Relaxed structures from a DFT study of Sc in place of Al paired with Sc in place of Al at the 180° domain wall on (10-10) in wurtzite AlN

They can include metastable forms and reference structures, such as a clean host or a free molecule. Learned potentials proposed many of the starting structures, and made any amorphous part.

The defect with the wall at one place (Al106N108Sc2), relaxed in r2SCAN+rVV10:
216
Lattice="9.9454 0 0 0 9.3111 0 -0.0006 1.5534 24.2525" pbc="T T T"
N 2.726 2.241 0.939
Al 4.644 2.241 0.945
N 7.696 2.241 0.936
Al 9.616 2.241 0.94
N 2.726 5.346 0.938
Al 4.644 5.346 0.945
N 7.696 5.346 0.935
Al 9.616 5.346 0.938
N 2.726 8.45 0.939
Al 4.644 8.45 0.945
N 7.696 8.45 0.937
Al 9.616 8.45 0.94
N 0.255 0.69 1.802
Al 2.141 0.69 1.797
N 5.227 0.69 1.81
Al 7.113 0.69 1.797
N 0.255 3.794 1.797
Al 2.141 3.794 1.795
N 5.227 3.794 1.808
Al 7.113 3.794 1.794
N 0.255 6.897 1.797
Al 2.142 6.897 1.795
N 5.227 6.897 1.808
Al 7.113 6.897 1.794
N 2.731 0.69 3.594
Al 4.625 0.69 3.6
N 7.704 0.69 3.593
Al 9.599 0.69 3.591
N 2.732 3.794 3.59
Al 4.625 3.794 3.598
N 7.703 3.794 3.589
Al 9.597 3.795 3.583
N 2.732 6.897 3.59
Al 4.625 6.897 3.598
N 7.703 6.897 3.589
Al 9.597 6.897 3.583
N 0.245 2.247 4.465
Al 2.143 2.244 4.48
N 5.216 2.243 4.486
Al 7.114 2.243 4.48
N 0.245 5.346 4.463
Al 2.143 5.346 4.478
N 5.216 5.346 4.485
Al 7.112 5.346 4.479
N 0.245 8.445 4.465
Al 2.143 8.447 4.48
N 5.216 8.448 4.487
Al 7.114 8.448 4.48
Al 9.598 2.251 6.249
Al 9.593 5.346 6.243
Al 9.598 8.441 6.249
N 2.729 2.246 6.272
Al 4.625 2.244 6.277
N 7.701 2.246 6.271
N 2.732 5.346 6.267
Al 4.626 5.346 6.275
N 7.697 5.346 6.27
N 2.729 8.446 6.273
Al 4.625 8.448 6.277
N 7.701 8.446 6.271
N 0.24 0.69 7.1
N 0.24 3.809 7.133
N 0.24 6.883 7.133
Al 2.135 0.69 7.154
N 5.217 0.69 7.165
Al 7.11 0.69 7.157
Al 2.138 3.8 7.162
N 5.214 3.796 7.172
Al 7.109 3.795 7.164
Al 2.138 6.892 7.162
N 5.214 6.896 7.172
Al 7.109 6.896 7.164
N 2.743 0.691 8.941
Al 9.598 0.691 8.874
Al 9.598 3.806 8.917
Al 9.598 6.886 8.917
Al 4.622 0.691 8.953
N 7.689 0.691 8.955
N 2.731 3.811 8.954
Al 4.621 3.804 8.963
N 7.695 3.793 8.96
N 2.731 6.882 8.954
Al 4.621 6.888 8.963
N 7.696 6.899 8.96
N 0.286 2.239 9.694
N 0.286 8.454 9.694
Al 2.158 2.243 9.818
Al 7.074 2.242 9.842
Al 2.158 8.449 9.818
Al 7.074 8.45 9.842
N 5.181 2.244 9.859
N 0.226 5.346 9.869
Al 2.131 5.346 9.862
N 5.217 5.346 9.872
Al 7.11 5.346 9.856
N 5.181 8.448 9.859
N 7.565 2.24 11.656
N 2.693 2.255 11.652
Al 4.602 2.253 11.669
Sc 9.635 2.267 11.663
N 2.743 5.346 11.651
Al 4.614 5.346 11.669
N 7.69 5.346 11.66
Al 9.585 5.346 11.688
N 2.693 8.438 11.652
Al 4.602 8.44 11.669
Sc 9.635 8.426 11.663
N 7.565 8.453 11.656
Al 7.076 3.804 12.538
Al 7.076 6.889 12.537
Al 7.032 10.002 12.537
Al 2.177 3.82 12.565
N 5.162 3.802 12.561
N 0.277 3.907 12.631
N 0.277 6.785 12.63
Al 2.176 6.872 12.565
N 5.163 6.891 12.561
Al 2.215 10.002 12.587
N 5.113 10.002 12.569
N 0.324 10.002 12.692
N 2.288 3.794 14.449
Al 5.301 3.797 14.441
N 7.223 3.797 14.413
N 2.287 6.899 14.448
Al 5.301 6.896 14.441
N 7.223 6.896 14.413
Al 5.279 10.002 14.448
N 7.204 10.002 14.411
Al 0.366 3.814 14.478
Al 0.366 6.879 14.477
Al 0.399 10.002 14.517
N 2.318 10.002 14.473
Al 7.812 2.241 15.277
Al 2.863 2.252 15.322
N 4.741 2.25 15.32
N 9.708 2.251 15.326
Al 2.856 5.347 15.314
N 4.736 5.346 15.317
Al 7.814 5.346 15.286
N 9.702 5.346 15.348
Al 2.863 8.442 15.322
N 4.741 8.443 15.32
N 9.708 8.442 15.326
Al 7.812 8.452 15.277
Al 0.356 2.249 17.118
N 2.252 2.246 17.109
Al 5.34 2.244 17.105
N 7.232 2.243 17.084
Al 0.358 5.347 17.125
N 2.254 5.347 17.106
Al 5.335 5.347 17.105
N 7.227 5.347 17.088
Al 0.356 8.444 17.118
N 2.252 8.447 17.109
Al 5.34 8.449 17.105
N 7.232 8.45 17.084
Al 2.844 3.796 17.995
N 4.741 3.795 17.99
Al 7.814 3.795 17.981
N 9.71 3.795 18.003
Al 2.844 6.897 17.996
N 4.741 6.898 17.99
Al 7.814 6.898 17.981
N 9.71 6.898 18.003
Al 2.843 10.002 17.992
N 4.741 10.002 17.987
Al 7.816 10.002 17.979
N 9.713 10.002 17.993
Al 0.354 3.795 19.789
N 2.252 3.795 19.784
Al 5.327 3.795 19.781
N 7.224 3.795 19.773
Al 0.354 6.899 19.789
N 2.252 6.898 19.784
Al 5.327 6.898 19.781
N 7.224 6.899 19.773
Al 0.354 10.002 19.784
N 2.252 10.002 19.781
Al 5.327 10.002 19.779
N 7.224 10.002 19.771
Al 2.844 2.243 20.666
N 4.737 2.243 20.668
Al 7.815 2.243 20.66
N 9.709 2.242 20.671
Al 2.844 5.347 20.668
N 4.737 5.347 20.669
Al 7.815 5.347 20.66
N 9.709 5.346 20.673
Al 2.844 8.451 20.666
N 4.737 8.451 20.668
Al 7.815 8.451 20.66
N 9.709 8.452 20.671
N 7.213 2.243 22.45
N 7.213 8.451 22.45
Al 0.354 2.243 22.465
N 2.241 2.243 22.455
Al 5.327 2.243 22.464
Al 0.354 5.347 22.466
N 2.241 5.347 22.457
Al 5.327 5.347 22.465
N 7.213 5.347 22.451
Al 0.354 8.451 22.465
N 2.241 8.451 22.455
Al 5.327 8.451 22.464
Al 2.825 3.795 23.318
N 4.744 3.795 23.323
Al 7.796 3.795 23.314
N 9.715 3.794 23.32
Al 2.825 6.899 23.317
N 4.744 6.899 23.322
Al 7.796 6.899 23.313
N 9.715 6.899 23.318
Al 2.825 10.003 23.318
N 4.744 10.003 23.323
Al 7.796 10.003 23.314
N 9.715 10.003 23.32

The defect with the wall at one place (Al106N108Sc2), relaxed in r2SCAN+rVV10:
216
Lattice="9.9454 0 0 0 9.3111 0 -0.0006 1.5534 24.2525" pbc="T T T"
N 2.727 2.241 0.938
Al 4.645 2.241 0.944
N 7.697 2.241 0.938
Al 9.617 2.241 0.941
N 2.727 5.346 0.937
Al 4.645 5.346 0.943
N 7.697 5.346 0.936
Al 9.617 5.346 0.939
N 2.727 8.45 0.938
Al 4.645 8.45 0.944
N 7.697 8.45 0.938
Al 9.617 8.45 0.941
N 0.257 0.69 1.802
Al 2.143 0.69 1.797
N 5.229 0.69 1.809
Al 7.115 0.69 1.798
N 0.257 3.794 1.797
Al 2.143 3.794 1.794
N 5.229 3.794 1.806
Al 7.115 3.794 1.795
N 0.257 6.897 1.797
Al 2.144 6.897 1.794
N 5.229 6.897 1.806
Al 7.115 6.897 1.795
N 2.735 0.69 3.593
Al 4.629 0.69 3.6
N 7.707 0.69 3.594
Al 9.602 0.69 3.591
N 2.736 3.794 3.589
Al 4.629 3.794 3.597
N 7.706 3.794 3.59
Al 9.601 3.795 3.584
N 2.736 6.897 3.589
Al 4.629 6.897 3.597
N 7.706 6.897 3.59
Al 9.601 6.897 3.584
N 0.249 2.247 4.466
Al 2.147 2.244 4.479
N 5.221 2.243 4.486
Al 7.118 2.243 4.482
N 0.249 5.346 4.463
Al 2.147 5.346 4.477
N 5.221 5.346 4.484
Al 7.117 5.346 4.48
N 0.249 8.444 4.466
Al 2.147 8.447 4.479
N 5.221 8.448 4.486
Al 7.118 8.448 4.482
Al 9.604 2.252 6.25
Al 9.599 5.346 6.244
Al 9.604 8.44 6.25
N 2.735 2.246 6.272
Al 4.631 2.244 6.276
N 7.706 2.246 6.273
N 2.738 5.346 6.266
Al 4.632 5.346 6.274
N 7.703 5.346 6.272
N 2.735 8.446 6.272
Al 4.631 8.447 6.276
N 7.706 8.446 6.273
N 0.247 0.69 7.1
N 0.246 3.81 7.135
N 0.246 6.882 7.135
Al 2.142 0.69 7.153
N 5.224 0.69 7.164
Al 7.117 0.69 7.161
Al 2.144 3.8 7.161
N 5.221 3.796 7.172
Al 7.116 3.795 7.168
Al 2.144 6.892 7.161
N 5.221 6.896 7.172
Al 7.116 6.896 7.168
N 2.751 0.691 8.94
Al 9.604 0.691 8.873
Al 9.604 3.807 8.919
Al 9.604 6.886 8.919
Al 4.629 0.691 8.951
N 7.697 0.691 8.96
N 2.739 3.811 8.953
Al 4.629 3.804 8.961
N 7.703 3.793 8.965
N 2.739 6.881 8.953
Al 4.629 6.888 8.961
N 7.703 6.899 8.965
N 0.295 2.238 9.694
N 0.295 8.455 9.694
Al 2.169 2.243 9.819
Al 2.169 8.449 9.819
N 5.188 2.244 9.858
Al 7.083 2.242 9.853
N 0.234 5.346 9.875
Al 2.142 5.346 9.866
N 5.226 5.346 9.871
Al 7.122 5.346 9.868
N 5.188 8.448 9.858
Al 7.083 8.45 9.853
N 7.573 2.24 11.666
N 2.691 2.254 11.653
Al 4.615 2.252 11.662
Sc 9.651 2.266 11.659
N 2.743 5.346 11.654
Al 4.625 5.346 11.662
N 7.695 5.346 11.672
Al 9.601 5.346 11.692
N 2.691 8.438 11.653
Al 4.615 8.441 11.662
Sc 9.651 8.427 11.659
N 7.573 8.453 11.666
Al 2.164 3.822 12.586
N 5.183 3.802 12.578
Al 7.074 3.802 12.572
Al 2.163 6.871 12.586
N 5.183 6.891 12.578
Al 7.074 6.89 12.572
Al 2.195 10.002 12.601
N 5.145 10.002 12.58
Al 7.039 10.002 12.574
N 0.292 3.905 12.666
N 0.292 6.788 12.666
N 0.339 10.002 12.732
N 2.739 3.796 14.385
Al 4.622 3.797 14.386
N 7.706 3.797 14.36
Al 9.597 3.816 14.421
N 2.739 6.897 14.385
Al 4.622 6.896 14.386
N 7.706 6.895 14.36
Al 9.598 6.876 14.422
N 2.749 10.002 14.402
Al 4.622 10.002 14.398
N 7.699 10.002 14.359
Al 9.592 10.002 14.448
Al 2.144 2.245 15.249
N 5.214 2.246 15.242
Al 7.129 2.246 15.235
N 5.21 5.346 15.245
Al 7.126 5.346 15.237
Al 2.144 8.447 15.249
N 5.214 8.447 15.242
Al 7.129 8.447 15.235
N 0.221 2.256 15.283
N 0.224 5.346 15.306
Al 2.144 5.346 15.255
N 0.221 8.437 15.283
Al 0.338 2.248 17.149
N 2.257 2.244 17.126
Al 5.313 2.244 17.12
N 7.233 2.244 17.113
N 2.262 5.346 17.131
Al 5.309 5.346 17.122
N 7.23 5.346 17.114
Al 0.338 8.445 17.15
N 2.257 8.448 17.126
Al 5.313 8.449 17.121
N 7.233 8.45 17.113
Al 0.343 5.346 17.161
Al 2.844 3.794 17.984
N 4.73 3.794 17.988
Al 7.812 3.795 17.979
N 9.697 3.795 18.012
Al 2.844 6.899 17.984
N 4.73 6.899 17.988
Al 7.812 6.898 17.979
N 9.697 6.898 18.012
Al 2.842 10.002 17.98
N 4.729 10.002 17.984
Al 7.813 10.002 17.976
N 9.699 10.002 18
Al 0.353 3.794 19.796
N 2.249 3.794 19.78
Al 5.325 3.795 19.782
N 7.219 3.795 19.775
Al 0.353 6.899 19.796
N 2.249 6.899 19.781
Al 5.325 6.899 19.782
N 7.219 6.898 19.775
Al 0.353 10.002 19.79
N 2.249 10.002 19.777
Al 5.325 10.002 19.779
N 7.22 10.002 19.773
Al 2.84 2.242 20.662
N 4.734 2.242 20.665
Al 7.811 2.243 20.659
N 9.706 2.241 20.673
Al 2.84 5.346 20.663
N 4.734 5.346 20.666
Al 7.811 5.346 20.66
N 9.706 5.346 20.675
Al 2.84 8.451 20.662
N 4.734 8.451 20.665
Al 7.811 8.451 20.659
N 9.706 8.452 20.673
Al 0.353 2.242 22.466
N 2.24 2.243 22.454
Al 5.326 2.243 22.462
N 7.212 2.243 22.451
Al 0.354 5.346 22.468
N 2.24 5.347 22.455
Al 5.326 5.347 22.463
N 7.212 5.346 22.452
Al 0.353 8.451 22.466
N 2.24 8.451 22.454
Al 5.326 8.451 22.462
N 7.212 8.451 22.451
Al 2.825 3.795 23.316
N 4.744 3.795 23.32
Al 7.795 3.795 23.315
N 9.714 3.794 23.321
Al 2.825 6.899 23.315
N 4.744 6.899 23.32
Al 7.795 6.899 23.314
N 9.714 6.899 23.319
Al 2.825 10.003 23.316
N 4.744 10.002 23.321
Al 7.795 10.003 23.315
N 9.714 10.003 23.321
